Relaxed surfaces of Sc4AsS4 (I4/m)

Miller indices refer to the conventional cell with roughly a = 8.4 Å, c = 5.2 Å. A slab's termination, or an adsorbate's site, needn't be the most stable one. Unless it was free, the lattice is the bulk crystal's, which may come from another functional.

A (130) slab (4 As, 16 S and 16 Sc atoms), relaxed in r2SCAN+rVV10:
36
Lattice="5.2029 0 0 2.6015 13.1514 0 0 0 22.9348" pbc="T T F"
S 5.203 2.625 7.096
As 2.601 10.546 7.399
S 2.601 0.118 7.53
S 2.601 5.23 7.487
S 5.203 7.63 7.45
Sc 2.601 8.011 7.561
Sc 2.601 2.609 7.69
Sc 2.601 13.113 7.667
Sc 5.203 5.121 7.765
Sc 2.601 10.498 10.026
Sc 2.601 0.005 10.136
S 2.601 7.884 10.055
Sc 5.203 7.937 10.119
As 2.601 2.633 10.205
Sc 2.601 5.231 10.181
S 5.203 5.316 10.2
S 5.203 10.525 10.21
S 2.601 13.086 10.184
S 2.601 5.206 12.735
As 5.203 7.888 12.73
S 5.203 13.148 12.725
Sc 2.601 2.584 12.816
Sc 5.203 5.29 12.754
Sc 5.203 10.516 12.799
S 2.601 10.587 12.75
Sc 5.203 0.023 12.909
S 5.203 2.637 12.88
Sc 2.601 5.401 15.17
Sc 5.203 7.912 15.245
Sc 2.601 10.56 15.267
Sc 5.203 2.51 15.374
S 5.203 5.291 15.448
S 5.203 10.404 15.405
S 2.601 2.891 15.485
As 2.601 13.127 15.535
S 2.601 7.896 15.839

A (001) slab (4 As, 16 S and 16 Sc atoms), relaxed in r2SCAN+rVV10:
36
Lattice="8.3177 0 0 0 8.3177 0 0 0 22.7044" pbc="T T F"
As 0 0 7.028
S 5.011 1.54 7.405
S 1.54 3.307 7.405
S 6.778 5.011 7.405
S 3.307 6.778 7.405
Sc 2.467 0.868 7.581
Sc 7.45 2.467 7.581
Sc 0.868 5.851 7.581
Sc 5.851 7.45 7.581
Sc 4.995 1.704 10.025
Sc 1.704 3.323 10.025
As 4.159 4.159 10.012
Sc 6.614 4.995 10.025
Sc 3.323 6.614 10.025
S 2.532 0.839 10.068
S 7.478 2.532 10.068
S 0.839 5.786 10.068
S 5.786 7.478 10.068
S 4.998 1.627 12.636
S 1.627 3.32 12.636
S 6.691 4.998 12.636
S 3.32 6.691 12.636
As 0 0 12.692
Sc 2.455 0.836 12.679
Sc 7.482 2.455 12.679
Sc 0.836 5.863 12.679
Sc 5.863 7.482 12.679
Sc 5.027 1.692 15.123
Sc 1.692 3.291 15.123
Sc 6.626 5.027 15.123
Sc 3.291 6.626 15.123
S 2.619 0.852 15.299
S 7.466 2.619 15.299
S 0.852 5.698 15.299
S 5.698 7.466 15.299
As 4.159 4.159 15.676

A (101) slab (3 As, 12 S and 12 Sc atoms), relaxed in r2SCAN+rVV10:
27
Lattice="6.4311 0 0 1.0523 6.3444 0 0 0 27.2358" pbc="T T F"
S 4.487 5.699 7.48
Sc 6.496 4.457 8.168
S 2.151 2.961 8.33
Sc 4.148 1.308 8.858
As 0.085 0.151 9.054
Sc 3.22 4.92 9.579
S 5.301 3.358 10.046
Sc 1.074 2.051 10.554
S 3.173 0.579 11
S 2.218 3.994 11.841
Sc 4.332 2.557 12.357
S 6.491 1.15 12.748
Sc 3.222 5.964 13.196
As 5.379 4.56 13.618
Sc 1.104 3.157 14.04
S 3.215 1.626 14.488
Sc 5.373 0.219 14.879
S 2.109 5.127 15.394
S 6.532 2.197 16.236
Sc 2.2 0.725 16.682
S 5.457 5.762 17.19
Sc 1.106 4.2 17.657
As 3.19 2.624 18.182
Sc 5.557 1.468 18.378
S 2.175 6.159 18.906
Sc 4.262 4.663 19.068
S 6.27 3.421 19.756

A (112) slab (5 As, 20 S and 20 Sc atoms), relaxed in r2SCAN+rVV10:
45
Lattice="6.4311 0 0 0 11.763 0 0 0 27.2226" pbc="T T F"
S 3.637 10.56 7.509
Sc 4.537 1.038 8.177
S 5.358 3.334 8.336
As 0.427 0.094 8.471
Sc 5.618 9.656 8.65
S 1.195 8.294 9.323
Sc 0.99 2.491 9.475
Sc 2.344 10.542 9.741
S 2.194 4.697 9.79
S 3.189 1.231 10.276
Sc 3.13 6.969 10.448
Sc 4.316 3.599 10.688
S 4.344 9.313 10.762
As 5.392 5.908 11.105
S 0.032 2.387 11.731
Sc 0.028 8.196 11.714
Sc 1.087 4.753 12.169
S 1.183 10.559 12.159
Sc 2.182 1.143 12.717
S 2.151 7.075 12.701
S 3.206 3.476 13.102
Sc 3.297 9.403 13.165
As 4.326 0 13.611
Sc 5.356 2.36 14.058
S 5.447 8.287 14.12
S 0.071 4.688 14.522
Sc 0.04 10.62 14.505
S 1.039 1.204 15.064
Sc 1.134 7.01 15.054
Sc 2.194 3.567 15.509
S 2.189 9.376 15.491
As 3.261 5.855 16.117
S 4.309 2.45 16.461
Sc 4.337 8.164 16.535
Sc 5.523 4.794 16.775
S 5.464 10.531 16.946
S 0.028 7.066 17.433
Sc 6.309 1.221 17.482
Sc 1.232 9.272 17.747
S 1.027 3.469 17.9
Sc 3.035 2.106 18.573
As 1.795 11.669 18.752
S 3.295 8.429 18.887
Sc 4.116 10.725 19.046
S 5.016 1.203 19.714

A (100) slab (3 As, 12 S and 12 Sc atoms), relaxed in r2SCAN+rVV10:
27
Lattice="5.2029 0 0 0 8.3177 0 0 0 26.6283" pbc="T T F"
S 2.601 7.528 7.462
Sc 0 7.505 7.784
S 0 1.546 8.298
Sc 2.601 1.664 8.46
As 2.601 4.132 9.023
Sc 2.601 6.535 9.939
S 0 6.702 10.068
S 2.601 0.823 10.799
Sc 0 0.865 10.897
Sc 2.601 3.341 11.551
S 0 3.322 11.706
S 2.601 5.739 12.462
Sc 0 5.851 12.478
As 0 0 13.314
Sc 0 2.466 14.151
S 2.601 2.578 14.167
S 0 4.996 14.922
Sc 2.601 4.976 15.078
Sc 0 7.453 15.731
S 2.601 7.495 15.829
S 0 1.616 16.561
Sc 2.601 1.782 16.689
As 2.601 4.186 17.605
Sc 2.601 6.654 18.168
S 0 6.772 18.331
Sc 0 0.812 18.844
S 2.601 0.79 19.166

A (201) slab (7 As, 28 S and 28 Sc atoms), relaxed in r2SCAN+rVV10:
63
Lattice="8.3177 0 0 0 13.3216 0 0 0 27.1334" pbc="T T F"
S 3.547 12.062 7.461
S 2.756 2.563 7.716
Sc 5.859 12.613 8.305
As 8.278 13.261 8.45
Sc 4.976 3.063 8.664
S 7.459 3.603 9.001
Sc 2.426 0.429 9.08
Sc 3.448 10.445 9.292
S 6.858 7.272 9.424
Sc 1.697 3.83 9.601
S 5.816 10.717 9.811
S 5.005 0.949 9.979
As 4.084 4.834 10.15
Sc 0.728 7.703 10.368
Sc 7.516 1.44 10.511
S 3.247 8.295 10.608
Sc 6.63 5.189 10.879
S 2.544 11.873 11.023
S 1.634 1.954 11.197
Sc 5.861 8.672 11.309
S 0.883 5.517 11.478
Sc 5.036 12.321 11.757
As 8.298 9.312 12.08
Sc 3.289 6.207 12.249
S 7.498 12.869 12.314
S 6.723 3.105 12.508
Sc 2.481 9.838 12.679
S 5.746 6.664 12.888
Sc 1.689 0.008 12.953
Sc 0.871 3.562 13.177
S 5.004 10.235 13.258
As 4.159 0.565 13.567
S 3.314 4.216 13.875
Sc 7.447 10.889 13.956
Sc 6.629 1.121 14.18
S 2.571 7.787 14.245
Sc 5.837 4.613 14.454
S 1.595 11.346 14.625
S 0.82 1.582 14.82
Sc 5.029 8.244 14.884
As 0.02 5.139 15.053
Sc 3.282 2.13 15.377
S 7.435 8.933 15.655
Sc 2.456 5.779 15.824
S 6.683 12.497 15.937
S 5.774 2.578 16.111
Sc 1.688 9.261 16.255
S 5.071 6.155 16.525
Sc 0.802 13.01 16.622
Sc 7.589 6.748 16.765
As 4.233 9.617 16.984
S 3.312 0.18 17.155
S 2.502 3.734 17.322
Sc 6.621 10.621 17.532
S 1.46 7.178 17.709
Sc 4.87 4.006 17.841
Sc 5.891 0.7 18.054
S 0.859 10.848 18.132
Sc 3.341 11.388 18.47
As 0.039 1.189 18.684
Sc 2.458 1.837 18.829
S 5.562 11.888 19.417
S 4.77 2.389 19.672

A (231) slab (5 As, 20 S and 20 Sc atoms), relaxed in r2SCAN+rVV10:
45
Lattice="6.4311 0 0 -1.1695 13.2702 0 0 0 24.9002" pbc="T T F"
S 5.493 2.019 7.466
S 4.434 5.473 7.913
Sc 1.307 10.362 7.93
As 3.285 8.971 8.099
Sc 1.015 0.879 8.341
S 1.874 12.635 8.511
Sc -0.108 4.076 8.638
S 2.22 2.894 8.877
Sc 5.252 7.513 8.986
S 1.038 6.238 9.514
Sc 4.278 1.39 9.655
S 0.029 9.686 9.918
Sc 3.174 4.89 10.121
As 5.143 13.13 10.307
Sc 2.171 8.371 10.551
S 5.275 3.517 10.799
Sc 0.975 11.943 10.954
S 4.268 7.02 11.219
S 3.107 10.502 11.665
Sc 0.008 5.629 11.868
S 3.226 0.724 12.032
Sc 5.306 9.185 12.25
As 2.105 4.265 12.45
Sc 4.165 12.616 12.65
S 0.984 7.807 12.869
Sc 4.201 2.902 13.032
S -0.067 11.299 13.235
S -0.059 1.511 13.681
Sc 2.064 9.858 13.947
S 5.365 5.014 14.101
Sc 2.039 0.159 14.349
As 4.328 8.671 14.593
Sc 1.035 3.64 14.779
S 3.011 12.115 14.982
Sc -0.069 7.141 15.245
S 3.172 2.293 15.386
Sc 5.388 1.017 15.914
S 1.99 5.637 16.024
Sc 4.317 4.455 16.262
S 1.166 9.166 16.389
Sc 3.195 7.652 16.559
As -0.245 12.83 16.801
S -0.225 3.057 16.987
Sc 1.733 11.439 16.97
S 5.148 6.512 17.434
